Relaxed crystal structures

LaMnGe (P4/nmm), relaxed in PBE:
{"group": "P4/nmm", "origin": 2, "cell": {"a": 4.239, "c": 7.42}, "sites": [["La", "2c", 0.25, 0.25, 0.6762], ["Mn", "2a", 0.75, 0.25, 0], ["Ge", "2c", 0.25, 0.25, 0.1985]]}

BaMnAs (P4/nmm), relaxed in r2SCAN:
{"group": "P4/nmm", "origin": 2, "cell": {"a": 4.212, "c": 10.163}, "sites": [["Ba", "2c", 0.25, 0.25, 0.6965], ["Mn", "2a", 0.75, 0.25, 0], ["As", "2c", 0.25, 0.25, 0.1452]]}

Na3Mn2NiAs3 (P4/nmm), relaxed in r2SCAN:
{"group": "P4/nmm", "origin": 2, "cell": {"a": 4.148, "c": 20.488}, "sites": [["Ni", "2a", 0.75, 0.25, 0], ["Mn", "4f", 0.75, 0.25, 0.3274], ["As", "2c", 0.25, 0.25, 0.0555], ["As", "2c", 0.25, 0.25, 0.4009], ["As", "2c", 0.25, 0.25, 0.7462], ["Na", "2c", 0.25, 0.25, 0.2043], ["Na", "2c", 0.25, 0.25, 0.5496], ["Na", "2c", 0.25, 0.25, 0.8948]]}

Li3Mn2NiAs3 (P4/nmm), relaxed in r2SCAN:
{"group": "P4/nmm", "origin": 2, "cell": {"a": 3.982, "c": 18.725}, "sites": [["Ni", "2a", 0.75, 0.25, 0], ["Mn", "4f", 0.75, 0.25, 0.3266], ["As", "2c", 0.25, 0.25, 0.0661], ["As", "2c", 0.25, 0.25, 0.4099], ["As", "2c", 0.25, 0.25, 0.7571], ["Li", "2c", 0.25, 0.25, 0.2062], ["Li", "2c", 0.25, 0.25, 0.551], ["Li", "2c", 0.25, 0.25, 0.9002]]}

NaMn2TlAs2 (P4/nmm), relaxed in r2SCAN:
{"group": "P4/nmm", "origin": 2, "cell": {"a": 4.169, "c": 15.551}, "sites": [["Mn", "4f", 0.75, 0.25, 0.2267], ["As", "2c", 0.25, 0.25, 0.3215], ["As", "2c", 0.25, 0.25, 0.8697], ["Tl", "2c", 0.25, 0.25, 0.5848], ["Na", "2c", 0.25, 0.25, 0.0654]]}
